Relaxed structures from a DFT study of interstitial H in amorphous In-Ga-Zn oxide (In:Ga:Zn = 4:1:1)

They can include metastable forms and reference structures, such as a clean host or a free molecule. Learned potentials proposed many of the starting structures, and made any amorphous part.

A periodic cell (Ga12HIn48O102Zn12, charge +1), relaxed in r2SCAN:
175
Lattice="13.1555 0 0 0 13.1555 0 0 0 13.1555" pbc="T T T"
O 1.144 0.602 0.206
O 4.947 3.422 0.197
In 3.518 7.333 0.169
In 7.138 6.813 0.421
In 8.898 3.7 0.485
O 9.654 11.107 0.602
Ga 11.47 1.492 0.831
In 6.018 1.651 0.798
O 2.418 5.543 0.766
O 2.509 11.495 0.853
O 9.637 1.702 1.004
In 3.026 0.44 1.142
O 12.141 5.246 1.181
In 10.508 6.62 1.164
O 0.819 8.19 1.204
O 11.67 12.877 1.248
In 0.439 11.949 1.317
O 8.728 7.985 1.475
O 5.415 10.909 1.473
O 7.431 0.159 1.56
In 3.77 4.201 1.676
O 7.386 3.036 1.812
In 0.705 6.213 1.973
In 3.605 9.984 1.962
O 9.714 4.736 2.131
O 6.378 5.86 2.069
O 2.771 2.401 2.231
O 3.792 7.912 2.16
O 12.068 2.467 2.283
O 4.791 0.545 2.417
In 10.434 11.467 2.524
O 12.348 10.686 2.588
Ga 11.67 4.247 2.678
O 1.352 0.068 2.927
In 8.588 1.484 2.882
O 11.784 7.284 2.906
In 6.316 12.084 2.905
In 0.018 8.889 3.15
In 0.836 2.232 3.188
O 0.61 4.398 3.238
In 7.749 4.813 3.229
O 8.463 10.925 3.286
In 5.13 6.964 3.417
O 2.011 10.106 3.404
O 6.276 8.737 3.467
In 8.338 8.727 3.451
O 3.901 5.063 3.577
O 10.101 0.033 3.829
O 1.533 7.031 3.86
In 3.821 1.627 3.971
O 8.679 6.547 4.241
O 7.319 0.372 4.269
O 8.38 3.087 4.398
O 5.261 11.128 4.439
O 5.398 2.818 4.482
O 11.188 4.677 4.46
O 10.114 8.944 4.649
In 1.649 11.928 4.605
In 2.071 5.101 4.695
In 10.767 6.896 4.658
O 6.273 5.62 4.771
Zn 8.616 12.169 4.817
O 12.861 1.962 4.971
O 2.265 2.795 5.027
In 2.429 8.688 4.99
In 11.687 0.321 5.138
O 3.118 0.2 5.292
O 4.503 8.079 5.327
Ga 5.846 9.495 5.268
Ga 5.057 4.374 5.42
O 0.149 8.811 5.393
O 12.882 11.828 5.407
Zn 9.522 4.111 5.523
In 6.948 1.964 5.666
O 7.495 8.592 5.724
Ga 7.38 6.7 5.856
In 12.472 3.772 6.006
O 2.711 10.624 5.981
In 4.52 12.068 6.222
O 0.79 5.174 6.338
O 3.698 5.258 6.342
In 9.29 9.356 6.519
Ga 1.881 1.863 6.611
Zn 12.702 10.25 6.581
O 8.81 11.463 6.551
O 8.406 5.371 6.676
O 11.38 6.716 6.659
In 0.321 7.167 6.803
O 2.387 7.71 6.845
O 5.768 0.548 6.928
O 5.945 3.579 6.945
O 8.41 1.343 7.001
O 10.665 3.718 7.035
Ga 4.203 7.068 7.003
O 5.734 10.478 6.969
O 11.128 0.453 7.144
O 6.103 6.832 7.331
O 1.441 0.275 7.488
O 0.316 2.639 7.554
O 11.009 9.954 7.635
Zn 10.53 11.826 7.733
Zn 9.968 2.106 7.835
O 3.169 2.537 7.829
Ga 2.451 10.506 7.81
In 7.581 12.753 7.768
In 10.055 5.788 7.991
Zn 12.827 0.441 8.128
O 8.988 7.98 8.117
O 0.694 10.413 8.172
O 3.63 11.946 8.237
In 5.162 2.024 8.371
In 3.079 4.573 8.382
In 7.132 4.599 8.392
O 3.819 6.519 8.819
Zn 7.115 7.793 8.784
O 0.432 7.227 8.872
O 3.45 9.337 8.854
In 5.128 10.583 9.093
O 9.031 4.484 9.211
O 9.131 12.017 9.222
In 2.495 0.26 9.33
Ga 0.394 3.184 9.301
O 6.801 2.723 9.362
In 10.452 8.753 9.482
O 6.56 12.159 9.464
O 11.963 12.4 9.452
O 9.94 1.65 9.726
O 1.458 4.639 9.702
In 2.243 7.863 9.694
O 6.737 9.403 9.825
O 12.03 4.008 9.912
O 6.936 6.125 9.947
O 10.524 6.644 9.933
O 4.279 1.099 10.069
O 4.329 4.063 10.126
Ga 10.386 13.08 10.12
O 0.858 1.595 10.155
In 12.481 6.054 10.15
In 0.097 10.792 10.177
Ga 7.903 10.895 10.28
Zn 8.071 2.23 10.641
O 12.086 9.171 10.585
O 1.688 12.066 10.648
In 4.974 5.992 10.653
Zn 8.927 5.415 10.893
O 9.29 9.781 10.872
Zn 10.914 2.882 10.987
Zn 5.632 13.075 11.149
O 1.535 9.237 11.171
O 4.627 11.292 11.178
O 3.003 6.674 11.345
H 7.091 8.629 11.469
In 4.036 2.591 11.609
O 9.2 3.435 11.677
In 1.72 5.081 11.883
O 0.182 6.449 11.945
O 10.259 13.002 11.9
O 7.106 1.153 12.026
Ga 0.731 1.74 12.027
In 2.698 10.81 11.951
O 7.359 11.48 11.988
O 2.053 3.076 12.224
O 12.117 2.171 12.386
In 13.013 8.597 12.481
O 7.173 8.692 12.455
O 5.335 6.51 12.629
In 5.759 10.334 12.696
O 12.981 10.832 12.679
Zn 11.307 11.661 12.739
O 4.424 0.787 12.751
O 8.808 5.818 12.814
In 9.292 9.252 12.898
O 3.89 9.338 12.972
In 8.503 12.94 12.986
O 11.027 8.154 13.056

A periodic cell (Ga12HIn48O102Zn12, charge +1), relaxed in HSE06:
175
Lattice="13.1555 0 0 0 13.1555 0 0 0 13.1555" pbc="T T T"
In 3.598 7.304 0.147
O 1.166 0.595 0.188
O 4.904 3.412 0.225
In 7.17 6.825 0.425
In 8.91 3.71 0.493
O 9.65 11.111 0.6
O 2.422 5.564 0.749
Ga 11.469 1.504 0.841
In 6.014 1.666 0.791
O 2.498 11.486 0.836
O 9.645 1.724 1.036
In 3.026 0.429 1.137
O 12.159 5.294 1.206
In 10.522 6.645 1.189
O 0.764 8.207 1.223
O 11.672 12.888 1.245
In 0.433 11.957 1.305
O 8.748 7.995 1.482
O 5.378 10.899 1.493
O 7.421 0.162 1.555
In 3.687 4.165 1.674
O 7.39 3.041 1.794
In 3.565 9.953 1.925
In 0.732 6.236 1.972
O 9.723 4.755 2.117
O 6.423 5.893 2.071
O 3.822 7.898 2.122
O 2.748 2.368 2.252
O 12.098 2.496 2.26
O 4.787 0.561 2.4
In 10.439 11.482 2.516
O 12.345 10.701 2.592
Ga 11.698 4.266 2.676
O 1.326 0.056 2.922
In 8.578 1.492 2.877
O 11.751 7.315 2.931
In 6.283 12.11 2.894
In 0.825 2.222 3.214
O 0.646 4.398 3.214
In 7.761 4.821 3.219
In 13.148 8.898 3.151
O 8.505 10.91 3.277
In 5.131 6.947 3.404
O 2.021 10.093 3.398
O 3.888 5.053 3.543
O 6.294 8.699 3.479
In 8.342 8.728 3.455
O 10.112 0.027 3.836
O 1.548 7.036 3.841
In 3.811 1.607 3.981
O 7.328 0.384 4.249
O 8.68 6.524 4.26
O 8.364 3.095 4.389
O 11.19 4.689 4.446
O 5.366 2.79 4.535
O 5.377 11.136 4.481
In 1.661 11.912 4.584
In 2.082 5.106 4.672
In 10.756 6.896 4.673
O 10.088 8.923 4.678
O 6.265 5.601 4.763
Zn 8.605 12.157 4.8
O 12.798 1.993 4.958
O 2.245 2.749 5.034
In 2.42 8.681 4.983
In 11.695 0.316 5.134
O 3.181 0.101 5.209
O 4.483 8.063 5.288
Ga 5.847 9.464 5.269
O 0.146 8.799 5.391
O 12.91 11.85 5.416
Zn 9.512 4.128 5.512
Ga 5.075 4.361 5.455
In 6.95 1.947 5.661
O 7.493 8.583 5.732
Ga 7.363 6.692 5.849
In 12.452 3.795 6
O 2.698 10.603 5.978
In 4.535 12.034 6.228
O 0.767 5.197 6.263
O 3.699 5.243 6.34
In 9.269 9.361 6.527
Zn 12.699 10.249 6.57
O 8.766 11.462 6.555
Ga 1.859 1.955 6.672
O 8.394 5.381 6.695
O 11.387 6.696 6.66
In 0.329 7.159 6.799
O 2.39 7.706 6.83
O 5.775 0.532 6.938
O 8.409 1.335 6.997
O 5.974 3.57 6.962
O 10.654 3.715 7.018
Ga 4.194 7.059 6.979
O 5.659 10.405 6.988
O 11.146 0.423 7.14
O 6.078 6.86 7.301
O 1.465 0.343 7.507
O 0.334 2.725 7.558
O 10.992 9.961 7.626
Zn 10.483 11.82 7.732
Zn 9.983 2.091 7.823
O 3.211 2.584 7.822
Ga 2.446 10.5 7.803
In 7.582 12.769 7.787
In 10.043 5.81 7.986
Zn 12.841 0.33 8.115
O 8.986 8 8.125
O 0.685 10.47 8.162
O 3.621 11.939 8.235
In 5.174 2.009 8.371
In 3.119 4.583 8.417
In 7.169 4.559 8.403
O 3.827 6.526 8.816
Zn 7.1 7.793 8.761
O 0.46 7.207 8.864
O 3.407 9.353 8.895
In 5.111 10.565 9.098
O 9.061 4.494 9.215
O 9.117 12.023 9.235
In 2.5 0.24 9.346
Ga 0.416 3.193 9.322
O 6.816 2.693 9.357
In 10.44 8.767 9.487
O 6.549 12.138 9.453
O 11.955 12.385 9.481
O 9.956 1.649 9.722
O 1.496 4.636 9.712
In 2.247 7.852 9.717
O 6.718 9.395 9.832
O 6.932 6.105 9.899
O 10.541 6.661 9.906
O 12.071 4.026 9.955
O 4.264 1.114 10.066
In 12.482 6.075 10.146
Ga 10.38 13.081 10.126
O 0.891 1.609 10.171
O 4.354 4.064 10.153
In 0.098 10.775 10.173
Ga 7.879 10.883 10.286
In 4.998 5.988 10.636
O 12.08 9.171 10.574
O 1.688 12.04 10.637
Zn 8.077 2.225 10.661
Zn 8.942 5.414 10.898
O 9.273 9.776 10.878
Zn 10.92 2.888 10.985
Zn 5.615 13.073 11.148
O 1.52 9.228 11.183
O 4.618 11.285 11.189
O 3.037 6.668 11.344
H 7.088 8.652 11.503
In 4.02 2.597 11.62
O 9.206 3.433 11.692
In 1.725 5.102 11.874
O 0.2 6.47 11.92
In 2.692 10.793 11.941
O 10.221 13.006 11.901
O 7.099 1.148 12.037
Ga 0.736 1.757 12.039
O 7.334 11.48 11.989
O 2.049 3.104 12.233
O 12.119 2.159 12.391
In 12.999 8.607 12.486
O 7.171 8.719 12.483
O 5.395 6.514 12.593
In 5.743 10.347 12.717
O 12.961 10.836 12.682
Zn 11.297 11.687 12.742
O 4.418 0.801 12.751
O 8.812 5.822 12.811
In 9.299 9.259 12.905
O 11.018 8.151 13.046
O 3.887 9.325 12.959
In 8.478 12.924 12.985

A periodic cell (Ga12HIn48O102Zn12, charge -1), relaxed in r2SCAN:
175
Lattice="13.1555 0 0 0 13.1555 0 0 0 13.1555" pbc="T T T"
In 3.636 7.231 0.083
O 1.111 0.554 0.152
O 4.814 3.389 0.232
In 8.847 3.705 0.436
In 7.205 6.884 0.391
O 9.597 11.162 0.603
O 2.357 5.563 0.738
Ga 11.433 1.515 0.799
O 2.431 11.42 0.775
In 5.924 1.647 0.854
O 9.606 1.714 1.022
In 2.971 0.37 1.153
O 12.147 5.286 1.19
In 10.524 6.651 1.159
In 0.381 11.924 1.237
O 11.646 12.899 1.228
O 0.762 8.26 1.27
O 5.331 10.938 1.404
O 7.407 0.16 1.571
O 8.86 7.948 1.579
In 3.593 4.151 1.663
O 7.348 3.042 1.796
In 3.557 9.916 1.86
O 6.46 5.922 2.041
In 0.701 6.263 1.994
O 9.717 4.71 2.102
O 3.796 7.848 2.073
O 2.705 2.337 2.252
O 12.04 2.478 2.278
O 4.75 0.532 2.431
O 12.28 10.681 2.499
In 10.38 11.518 2.526
Ga 11.627 4.258 2.646
O 1.327 0.023 2.887
In 8.563 1.497 2.879
O 11.801 7.299 2.941
In 6.323 12.033 2.863
In 0.79 2.213 3.198
O 0.65 4.396 3.211
In 7.779 4.839 3.199
In 13.127 8.945 3.189
O 8.435 10.957 3.344
In 5.143 6.947 3.36
O 6.271 8.741 3.398
O 2.011 10.087 3.367
O 3.914 5.04 3.527
In 8.347 8.74 3.469
O 10.09 0.041 3.863
O 1.569 7.025 3.862
In 3.789 1.612 3.998
O 7.3 0.398 4.256
O 8.72 6.522 4.316
O 8.366 3.124 4.375
O 11.204 4.711 4.431
O 5.314 11.144 4.44
O 5.36 2.814 4.52
In 1.675 11.899 4.578
In 2.107 5.094 4.66
In 10.795 6.95 4.708
O 10.125 8.987 4.684
O 6.297 5.618 4.758
Zn 8.57 12.223 4.917
O 12.845 1.966 4.995
O 2.223 2.766 5.031
In 2.434 8.68 4.962
In 11.715 0.279 5.158
O 4.478 8.029 5.215
Ga 5.811 9.462 5.21
O 3.137 0.139 5.28
O 12.886 11.753 5.313
Ga 5.092 4.389 5.431
O 0.147 8.8 5.404
Zn 9.526 4.13 5.497
In 6.942 1.968 5.641
O 7.502 8.625 5.638
Ga 7.4 6.712 5.865
In 12.504 3.843 5.96
O 2.698 10.591 5.957
In 4.579 12.066 6.229
O 0.844 5.217 6.299
O 3.721 5.28 6.307
In 9.215 9.486 6.513
Ga 1.769 1.897 6.643
Zn 12.678 10.271 6.595
O 8.394 5.354 6.722
O 11.441 6.721 6.7
O 8.723 11.572 6.674
In 0.38 7.189 6.842
O 5.795 0.596 6.943
O 8.561 1.544 6.888
O 2.45 7.785 6.879
O 5.535 10.309 6.918
O 5.944 3.58 6.99
O 10.712 3.815 6.989
Ga 4.239 7.096 6.98
O 11.167 0.414 7.124
O 6.101 6.975 7.255
O 1.293 0.327 7.519
O 0.288 2.774 7.583
O 10.964 10.016 7.645
O 3.152 2.534 7.748
Zn 10.14 2.166 7.819
Ga 2.49 10.405 7.788
Zn 10.442 11.887 7.787
In 10.074 5.784 7.996
O 8.993 7.993 8.023
In 7.636 0.146 8.101
O 0.724 10.248 8.148
O 3.606 11.922 8.2
In 3.119 4.567 8.321
Zn 12.71 0.613 8.378
In 5.081 2.046 8.419
In 7.303 4.346 8.375
O 3.921 6.473 8.807
Zn 7.132 7.792 8.762
O 0.618 7.007 8.883
O 3.469 9.348 8.967
In 5.187 10.585 9.04
O 7.037 2.211 9.171
O 9.175 4.321 9.208
In 2.428 0.202 9.293
Ga 0.36 3.295 9.345
O 9.136 12.347 9.325
O 10.963 1.679 9.495
In 10.338 8.815 9.455
O 6.534 12.218 9.467
O 11.974 12.214 9.499
O 6.9 9.517 9.621
In 2.352 7.782 9.736
O 1.675 4.489 9.766
O 7.045 6.02 9.763
O 4.522 3.867 9.929
O 10.339 6.676 9.944
O 4.195 1.055 10.076
O 0.798 1.615 10.139
O 12.161 4.292 10.08
In 0.087 10.626 10.145
Ga 10.565 0.034 10.187
In 12.353 6.438 10.26
Ga 7.925 10.997 10.26
O 12.153 8.827 10.419
In 5.128 5.787 10.613
O 1.672 11.966 10.59
Zn 10.95 3.034 10.928
Zn 8.871 5.37 10.859
O 9.441 10.034 10.864
Zn 7.401 2.702 11.024
O 1.523 9.166 11.194
O 4.677 11.216 11.16
Zn 5.582 13.018 11.192
O 3.087 6.513 11.312
In 3.978 2.562 11.604
O 9.218 3.275 11.65
H 6.644 4.026 11.567
O 10.255 0.013 11.944
In 1.626 5.068 11.856
In 2.752 10.75 11.869
Ga 0.695 1.748 12.018
O 0.193 6.516 12.024
O 7.343 11.537 11.966
O 6.945 1.15 12.123
O 2.024 3.071 12.262
O 12.121 2.258 12.413
O 5.439 6.447 12.538
In 13 8.623 12.548
O 12.847 10.811 12.547
O 7.258 8.735 12.644
In 5.836 10.211 12.665
Zn 11.204 11.691 12.711
O 4.331 0.757 12.761
O 8.846 5.783 12.792
O 3.902 9.261 12.905
In 9.234 9.293 12.886
O 10.984 8.175 12.982
In 8.455 13.013 12.959

A periodic cell (Ga12HIn48O102Zn12, charge -1), relaxed in HSE06:
175
Lattice="13.1555 0 0 0 13.1555 0 0 0 13.1555" pbc="T T T"
O 1.134 0.556 0.144
In 3.661 7.226 0.081
O 4.777 3.376 0.263
In 8.848 3.71 0.437
In 7.214 6.886 0.396
O 9.61 11.156 0.591
O 2.36 5.579 0.724
Ga 11.437 1.521 0.809
O 2.433 11.423 0.776
In 5.923 1.657 0.852
O 9.619 1.735 1.048
In 2.973 0.371 1.156
O 12.143 5.314 1.206
In 10.532 6.675 1.171
In 0.386 11.934 1.237
O 11.655 12.904 1.216
O 0.729 8.252 1.264
O 5.32 10.919 1.428
O 7.41 0.161 1.567
O 8.872 7.944 1.591
In 3.532 4.138 1.669
O 7.353 3.041 1.784
In 3.542 9.901 1.846
O 6.483 5.937 2.048
In 0.706 6.267 1.995
O 9.713 4.711 2.088
O 3.826 7.846 2.056
O 2.701 2.317 2.271
O 12.076 2.503 2.252
O 4.757 0.545 2.418
O 12.291 10.695 2.515
In 10.392 11.521 2.507
Ga 11.596 4.257 2.621
O 1.325 0.02 2.885
In 8.56 1.499 2.873
In 6.314 12.047 2.853
O 11.801 7.313 2.95
In 0.793 2.223 3.219
O 0.729 4.4 3.177
In 7.774 4.83 3.191
In 13.125 8.947 3.18
O 8.467 10.943 3.306
In 5.145 6.935 3.359
O 6.287 8.71 3.421
O 2.027 10.076 3.361
O 3.909 5.035 3.507
In 8.347 8.746 3.462
O 1.581 7.037 3.845
O 10.115 0.028 3.853
In 3.79 1.6 4.004
O 7.321 0.406 4.245
O 8.731 6.462 4.333
O 8.354 3.121 4.373
O 11.216 4.71 4.405
O 5.436 11.155 4.485
O 5.341 2.789 4.581
In 2.119 5.112 4.644
In 1.699 11.888 4.559
In 10.792 6.934 4.696
O 10.108 8.945 4.677
O 6.288 5.6 4.756
Zn 8.572 12.198 4.885
O 12.785 1.994 4.968
O 2.204 2.715 5.039
In 2.431 8.675 4.959
In 11.732 0.269 5.143
O 3.208 0.064 5.215
O 4.472 8.027 5.203
Ga 5.829 9.441 5.225
O 12.927 11.777 5.321
O 0.149 8.796 5.399
Zn 9.51 4.17 5.477
Ga 5.105 4.377 5.47
In 6.951 1.943 5.649
O 7.513 8.6 5.645
In 12.484 3.854 5.947
Ga 7.39 6.698 5.855
O 2.699 10.575 5.946
O 0.817 5.23 6.236
In 4.615 12.053 6.238
O 3.718 5.269 6.312
In 9.238 9.452 6.504
Zn 12.693 10.278 6.592
O 8.748 11.505 6.615
Ga 1.756 1.959 6.69
O 8.382 5.364 6.742
O 11.436 6.702 6.682
In 0.376 7.18 6.825
O 8.542 1.526 6.919
O 2.444 7.764 6.857
O 5.501 10.278 6.936
O 5.792 0.608 6.975
O 5.96 3.583 7.021
O 10.696 3.818 6.966
Ga 4.231 7.091 6.966
O 11.185 0.391 7.107
O 6.087 6.976 7.239
O 1.316 0.377 7.547
O 0.285 2.823 7.581
O 10.973 10.016 7.644
O 3.164 2.596 7.746
Zn 10.376 11.883 7.742
Zn 10.176 2.139 7.771
Ga 2.499 10.407 7.772
In 10.065 5.795 7.989
O 8.999 8.006 8.037
O 0.737 10.289 8.146
In 7.595 0.236 8.206
O 3.608 11.921 8.196
Zn 12.71 0.558 8.389
In 5.062 2.07 8.425
In 7.308 4.362 8.386
In 3.13 4.594 8.355
Zn 7.126 7.799 8.742
O 3.917 6.486 8.809
O 0.611 7.042 8.869
O 3.45 9.35 8.966
In 5.168 10.578 9.05
O 7.01 2.214 9.198
O 9.167 4.354 9.213
In 2.435 0.183 9.309
O 9.112 12.34 9.307
Ga 0.366 3.293 9.354
In 10.359 8.824 9.45
O 10.938 1.658 9.484
O 6.515 12.211 9.487
O 11.974 12.209 9.529
O 6.862 9.51 9.631
In 2.345 7.791 9.741
O 1.657 4.52 9.759
O 7.019 6.022 9.753
O 10.381 6.687 9.912
O 4.507 3.883 9.967
O 4.173 1.079 10.073
O 0.809 1.625 10.146
O 12.165 4.279 10.089
In 0.098 10.627 10.137
Ga 10.545 0.014 10.173
In 12.372 6.412 10.237
Ga 7.899 10.975 10.261
O 12.154 8.859 10.428
In 5.128 5.799 10.618
O 1.677 11.957 10.594
O 9.409 10.003 10.849
Zn 10.952 3.005 10.924
Zn 8.874 5.372 10.868
Zn 7.407 2.699 11.052
O 1.522 9.171 11.196
O 4.662 11.205 11.179
Zn 5.554 13.016 11.205
O 3.095 6.529 11.311
In 3.968 2.57 11.622
H 6.643 4.033 11.602
O 9.226 3.285 11.661
In 1.637 5.09 11.85
In 2.74 10.744 11.881
O 10.215 13.153 11.926
Ga 0.7 1.756 12.024
O 0.198 6.524 11.993
O 7.332 11.517 11.971
O 6.942 1.138 12.138
O 2.016 3.095 12.249
O 12.121 2.234 12.412
O 5.455 6.466 12.529
In 12.987 8.627 12.537
O 12.852 10.812 12.571
O 7.254 8.753 12.7
In 5.824 10.211 12.684
Zn 11.213 11.712 12.705
O 4.325 0.769 12.761
O 8.838 5.788 12.795
O 3.894 9.258 12.909
In 9.232 9.297 12.88
O 10.974 8.182 12.983
In 8.437 12.985 12.957

A periodic cell (Ga12HIn48O102Zn12, charge -1), relaxed in r2SCAN:
175
Lattice="13.1555 0 0 0 13.1555 0 0 0 13.1555" pbc="T T T"
O 1.099 0.572 0.114
O 4.83 3.422 0.122
In 3.542 7.278 0.165
In 8.87 3.718 0.413
In 7.131 6.939 0.453
O 9.588 11.183 0.618
In 5.987 1.704 0.738
Ga 11.46 1.544 0.835
O 2.344 5.576 0.798
O 2.427 11.444 0.796
O 9.622 1.74 1.02
In 2.987 0.407 1.114
In 0.388 11.963 1.243
O 11.651 12.919 1.242
O 12.163 5.301 1.254
In 10.53 6.658 1.256
O 0.761 8.226 1.308
O 5.33 10.963 1.4
O 7.39 0.199 1.532
In 3.661 4.156 1.626
O 8.868 7.952 1.623
O 7.359 3.082 1.772
In 3.575 9.963 1.904
O 9.731 4.712 2.102
O 6.421 5.915 2.079
In 0.705 6.242 2.095
O 3.789 7.897 2.146
O 2.722 2.368 2.244
O 12.029 2.473 2.337
O 4.741 0.551 2.424
O 12.284 10.697 2.505
In 10.386 11.551 2.538
Ga 11.626 4.249 2.685
In 6.289 12.086 2.85
O 1.352 0.032 2.889
In 8.554 1.522 2.857
O 11.805 7.292 3.03
In 0.805 2.195 3.196
In 7.789 4.848 3.187
In 13.11 8.959 3.208
O 0.615 4.366 3.303
In 5.13 6.938 3.405
O 6.266 8.732 3.431
O 2 10.08 3.399
O 8.461 10.966 3.365
O 3.942 5.014 3.534
In 8.353 8.77 3.491
O 10.115 0.069 3.88
O 1.625 6.982 3.906
In 3.797 1.598 3.997
O 7.284 0.399 4.189
O 8.73 6.547 4.261
O 8.361 3.14 4.37
O 5.284 11.135 4.43
O 11.178 4.7 4.472
O 5.372 2.784 4.571
In 1.668 11.901 4.585
In 2.145 5.046 4.701
O 10.127 8.965 4.737
O 6.332 5.608 4.802
In 10.789 6.933 4.812
Zn 8.589 12.297 4.91
O 12.851 1.909 4.972
In 2.433 8.655 4.99
O 2.262 2.749 5.06
In 11.692 0.274 5.241
Ga 5.809 9.46 5.221
O 3.102 0.157 5.335
O 4.505 7.993 5.298
O 0.136 8.763 5.409
O 12.891 11.759 5.36
Zn 9.525 4.116 5.514
Ga 5.122 4.364 5.45
In 6.98 1.936 5.64
O 7.492 8.608 5.659
Ga 7.491 6.733 5.817
In 12.542 3.78 5.894
O 2.683 10.577 5.978
In 4.578 12.047 6.233
O 0.816 5.216 6.277
O 3.749 5.228 6.354
In 9.202 9.517 6.529
O 8.661 1.247 6.631
Zn 12.671 10.23 6.586
O 8.791 11.579 6.638
Ga 1.923 1.859 6.702
O 8.585 5.483 6.721
O 11.408 6.626 6.814
O 5.814 0.55 6.875
In 0.347 7.151 6.857
O 2.43 7.725 6.886
O 5.568 10.289 6.936
O 6.057 3.608 7.016
O 10.721 3.598 6.968
Ga 4.22 7.031 7.002
O 11.309 0.401 7.275
O 6.167 6.807 7.333
O 0.426 2.816 7.492
O 1.446 0.368 7.718
Zn 10.055 1.957 7.748
O 10.998 9.973 7.651
O 3.318 2.528 7.778
Ga 2.448 10.415 7.808
Zn 10.534 11.837 7.824
In 7.671 13.096 7.979
In 7.102 4.939 8.225
In 10.293 5.346 8.166
O 8.765 8.324 8.159
O 0.689 10.219 8.162
O 3.632 11.874 8.201
In 5.287 2.051 8.411
In 3.136 4.499 8.418
Zn 12.874 0.539 8.537
O 3.886 6.445 8.834
O 0.585 6.987 8.904
Zn 7.047 7.893 8.912
O 3.42 9.316 8.958
O 7.216 1.78 9.05
In 5.13 10.546 9.084
Ga 0.204 3.449 9.185
O 8.773 4.301 9.229
O 9.147 12.133 9.304
In 2.673 0.135 9.431
O 6.564 12.066 9.385
In 10.253 8.825 9.477
O 11.864 4.46 9.638
O 11.949 12.234 9.577
O 10.142 1.694 9.662
In 2.294 7.782 9.741
O 1.608 4.425 9.813
O 10.215 6.662 9.897
O 4.6 3.899 10.021
O 6.923 6.173 9.977
O 6.676 9.448 9.957
O 4.503 1.034 10.055
O 13.05 1.872 10.129
In 0.045 10.585 10.16
Ga 10.451 13.123 10.187
In 12.258 6.554 10.262
Ga 7.873 10.927 10.302
O 12.071 8.807 10.441
Zn 8.264 2.394 10.475
O 1.651 11.872 10.529
In 4.99 5.872 10.717
H 2.148 1.308 10.802
Zn 11.139 2.914 10.922
Zn 8.822 5.448 10.889
O 9.358 9.973 10.963
Zn 5.801 13.066 11.114
O 1.465 9.127 11.228
O 4.599 11.288 11.163
O 2.998 6.549 11.359
In 3.89 2.477 11.556
O 9.389 3.493 11.63
Ga 0.697 1.757 11.915
In 1.569 5.078 11.924
In 2.699 10.742 11.899
O 7.263 11.681 11.938
O 10.298 0.01 11.966
O 7.169 1.373 12.046
O 0.086 6.469 12.024
O 1.983 3.119 12.316
O 12.17 2.382 12.527
In 12.98 8.603 12.608
In 5.783 10.27 12.62
O 12.843 10.788 12.568
O 5.342 6.454 12.652
Zn 11.21 11.682 12.739
O 4.407 0.762 12.759
O 8.708 5.802 12.831
O 7.208 8.825 12.814
O 3.862 9.282 12.934
O 10.974 8.147 13.033
In 9.221 9.28 12.978
In 8.483 13.073 12.955
